Relaxed surfaces of NiP (Pbca)

Miller indices refer to the conventional cell with roughly a = 6.0 Å, b = 4.9 Å, c = 6.9 Å. A slab's termination, or an adsorbate's site, needn't be the most stable one. Unless it was free, the lattice is the bulk crystal's, which may come from another functional.

A (001) slab with H added as an adsorbate (HNi32P32), relaxed in r2SCAN with the first 32 atoms held:
65
Lattice="4.8514 5.9976 0 -4.8514 5.9976 0 0 0 25.8325" pbc="T T F"
P 1.59 2.751 5.7
P -0.836 6.246 5.7
P 4.015 6.246 5.7
P 1.59 8.748 5.7
Ni -0.057 4.192 6.079
Ni -2.483 4.804 6.079
Ni 2.368 4.804 6.079
Ni -0.057 10.19 6.079
Ni 0.089 1.856 7.142
Ni -2.337 7.14 7.142
Ni 2.515 7.14 7.142
Ni 0.089 7.854 7.142
P -1.612 3.259 7.315
P -4.038 5.738 7.315
P 0.813 5.738 7.315
P -1.612 9.257 7.315
P 0.839 2.658 9.158
P -1.586 6.339 9.158
P 3.265 6.339 9.158
P 0.839 8.655 9.158
Ni -2.35 4.155 9.266
Ni 2.501 4.155 9.266
Ni 0.075 4.842 9.266
Ni 0.075 10.84 9.266
Ni -0.077 1.168 10.641
Ni -0.077 7.166 10.641
Ni -2.503 7.828 10.641
Ni 2.348 7.828 10.641
P -0.847 3.339 10.73
P -3.272 5.658 10.73
P 1.579 5.658 10.73
P -0.847 9.336 10.73
P 1.584 2.668 12.598
P -0.84 6.336 12.604
P 4 6.345 12.61
P 1.587 8.653 12.614
Ni -0.073 4.172 12.694
Ni -2.5 4.831 12.686
Ni 2.351 4.839 12.694
Ni -0.073 10.17 12.686
Ni 0.08 1.851 14.063
Ni -2.347 7.152 14.053
Ni 2.506 7.15 14.101
Ni 0.082 7.839 14.082
P -1.584 3.344 14.168
P 0.842 5.646 14.189
P -4.006 5.663 14.167
P -1.583 9.333 14.157
P 0.833 2.752 16.011
P -1.61 6.266 16
P 3.349 6.278 16.018
P 0.846 8.768 16.008
Ni -2.3 4.153 16.197
Ni 2.542 4.178 16.154
Ni 0.094 4.859 16.231
Ni 0.146 10.869 16.212
Ni -0.05 7.228 17.239
Ni -2.453 7.827 17.237
Ni 2.408 7.812 17.226
Ni -0.007 1.213 17.291
P 1.583 5.776 17.551
P -0.817 9.274 17.621
P -0.807 3.257 17.655
P -3.208 5.773 17.659
H 1.89 5.313 18.856

A (001) slab with H added as an adsorbate (HNi32P32), relaxed in r2SCAN with the first 32 atoms held:
65
Lattice="4.8514 5.9976 0 -4.8514 5.9976 0 0 0 25.8325" pbc="T T F"
P 1.59 2.751 5.7
P -0.836 6.246 5.7
P 4.015 6.246 5.7
P 1.59 8.748 5.7
Ni -0.057 4.192 6.079
Ni -2.483 4.804 6.079
Ni 2.368 4.804 6.079
Ni -0.057 10.19 6.079
Ni 0.089 1.856 7.142
Ni -2.337 7.14 7.142
Ni 2.515 7.14 7.142
Ni 0.089 7.854 7.142
P -1.612 3.259 7.315
P -4.038 5.738 7.315
P 0.813 5.738 7.315
P -1.612 9.257 7.315
P 0.839 2.658 9.158
P -1.586 6.339 9.158
P 3.265 6.339 9.158
P 0.839 8.655 9.158
Ni -2.35 4.155 9.266
Ni 2.501 4.155 9.266
Ni 0.075 4.842 9.266
Ni 0.075 10.84 9.266
Ni -0.077 1.168 10.641
Ni -0.077 7.166 10.641
Ni -2.503 7.828 10.641
Ni 2.348 7.828 10.641
P -0.847 3.339 10.73
P -3.272 5.658 10.73
P 1.579 5.658 10.73
P -0.847 9.336 10.73
P 1.587 2.666 12.598
P -0.849 6.347 12.609
P 4.002 6.338 12.601
P 1.577 8.657 12.601
Ni -0.075 4.176 12.684
Ni -2.507 4.844 12.698
Ni 2.348 4.84 12.699
Ni -0.079 10.17 12.703
Ni 0.085 1.846 14.063
P -1.583 3.329 14.138
Ni -2.353 7.163 14.072
Ni 2.508 7.153 14.074
Ni 0.074 7.85 14.078
P -4.014 5.66 14.187
P 0.84 5.665 14.183
P -1.592 9.345 14.181
P 0.834 2.763 15.983
P -1.615 6.287 16.035
P 3.264 6.305 16.048
P 0.804 8.763 16.014
Ni -2.343 4.157 16.102
Ni 2.522 4.172 16.199
Ni 0.101 4.876 16.218
Ni 0.086 10.896 16.237
Ni -0.066 7.226 17.261
Ni 2.37 7.849 17.259
Ni -0.002 1.281 17.377
Ni -2.507 7.834 17.382
P -0.9 3.334 17.598
P -3.209 5.702 17.625
P 1.6 5.792 17.64
P -0.831 9.28 17.658
H 1.068 2.031 18.34

A (001) slab with S added as an adsorbate (Ni32P32S), relaxed in r2SCAN with the first 32 atoms held:
65
Lattice="4.8514 5.9976 0 -4.8514 5.9976 0 0 0 25.8325" pbc="T T F"
P 1.59 2.751 5.7
P -0.836 6.246 5.7
P 4.015 6.246 5.7
P 1.59 8.748 5.7
Ni -0.057 4.192 6.079
Ni -2.483 4.804 6.079
Ni 2.368 4.804 6.079
Ni -0.057 10.19 6.079
Ni 0.089 1.856 7.142
Ni -2.337 7.14 7.142
Ni 2.515 7.14 7.142
Ni 0.089 7.854 7.142
P -1.612 3.259 7.315
P -4.038 5.738 7.315
P 0.813 5.738 7.315
P -1.612 9.257 7.315
P 0.839 2.658 9.158
P -1.586 6.339 9.158
P 3.265 6.339 9.158
P 0.839 8.655 9.158
Ni -2.35 4.155 9.266
Ni 2.501 4.155 9.266
Ni 0.075 4.842 9.266
Ni 0.075 10.84 9.266
Ni -0.077 1.168 10.641
Ni -0.077 7.166 10.641
Ni -2.503 7.828 10.641
Ni 2.348 7.828 10.641
P -0.847 3.339 10.73
P -3.272 5.658 10.73
P 1.579 5.658 10.73
P -0.847 9.336 10.73
P 1.575 2.668 12.596
P -0.841 6.338 12.595
P 4.01 6.327 12.607
P 1.579 8.652 12.613
Ni -0.084 4.163 12.698
Ni -2.502 4.828 12.684
Ni 2.341 4.833 12.701
Ni -0.079 10.155 12.715
Ni -2.346 7.153 14.045
Ni 0.08 1.839 14.067
Ni 2.5 7.142 14.072
Ni 0.069 7.836 14.082
P -1.597 3.326 14.17
P -4.006 5.647 14.18
P 0.833 5.66 14.177
P -1.592 9.332 14.173
P -1.519 6.302 15.945
P 0.845 2.721 16.007
P 3.238 6.258 16.022
P 0.788 8.683 16.081
Ni -2.323 4.136 16.199
Ni 2.537 4.135 16.211
Ni 0.119 4.841 16.186
Ni 0.101 10.855 16.19
Ni -0.029 1.187 17.283
Ni 2.369 7.775 17.287
Ni -2.472 7.848 17.353
P -3.196 5.74 17.536
Ni -0.125 7.14 17.502
P -0.818 3.232 17.622
P 1.6 5.723 17.676
P -0.795 9.298 17.666
S -1.827 6.49 19.022

A (001) slab with S added as an adsorbate (Ni32P32S), relaxed in r2SCAN with the first 32 atoms held:
65
Lattice="4.8514 5.9976 0 -4.8514 5.9976 0 0 0 25.8325" pbc="T T F"
P 1.59 2.751 5.7
P -0.836 6.246 5.7
P 4.015 6.246 5.7
P 1.59 8.748 5.7
Ni -0.057 4.192 6.079
Ni -2.483 4.804 6.079
Ni 2.368 4.804 6.079
Ni -0.057 10.19 6.079
Ni 0.089 1.856 7.142
Ni -2.337 7.14 7.142
Ni 2.515 7.14 7.142
Ni 0.089 7.854 7.142
P -1.612 3.259 7.315
P -4.038 5.738 7.315
P 0.813 5.738 7.315
P -1.612 9.257 7.315
P 0.839 2.658 9.158
P -1.586 6.339 9.158
P 3.265 6.339 9.158
P 0.839 8.655 9.158
Ni -2.35 4.155 9.266
Ni 2.501 4.155 9.266
Ni 0.075 4.842 9.266
Ni 0.075 10.84 9.266
Ni -0.077 1.168 10.641
Ni -0.077 7.166 10.641
Ni -2.503 7.828 10.641
Ni 2.348 7.828 10.641
P -0.847 3.339 10.73
P -3.272 5.658 10.73
P 1.579 5.658 10.73
P -0.847 9.336 10.73
P 1.576 2.649 12.604
P -0.842 6.34 12.609
P 4.003 6.328 12.593
P 1.58 8.663 12.61
Ni -0.083 4.15 12.703
Ni -2.5 4.832 12.691
Ni 2.349 4.819 12.686
Ni -0.076 10.165 12.696
Ni 0.072 1.82 14.076
P 0.834 5.661 14.148
Ni 2.507 7.143 14.054
Ni -2.349 7.157 14.084
Ni 0.079 7.853 14.074
P -1.594 3.332 14.184
P -4.004 5.643 14.174
P -1.582 9.338 14.174
P 0.861 2.707 16
P -1.579 6.273 16.023
P 3.328 6.311 15.989
Ni 0.088 4.825 16.141
P 0.812 8.718 16.06
Ni -2.318 4.123 16.222
Ni 2.567 4.118 16.213
Ni 0.129 10.858 16.198
Ni 0.002 1.199 17.278
Ni -2.444 7.806 17.284
Ni -0.039 7.155 17.373
Ni 2.396 7.805 17.36
P 1.591 5.671 17.452
P -3.209 5.746 17.644
P -0.806 3.249 17.652
P -0.812 9.263 17.681
S 1.482 6.747 19.202
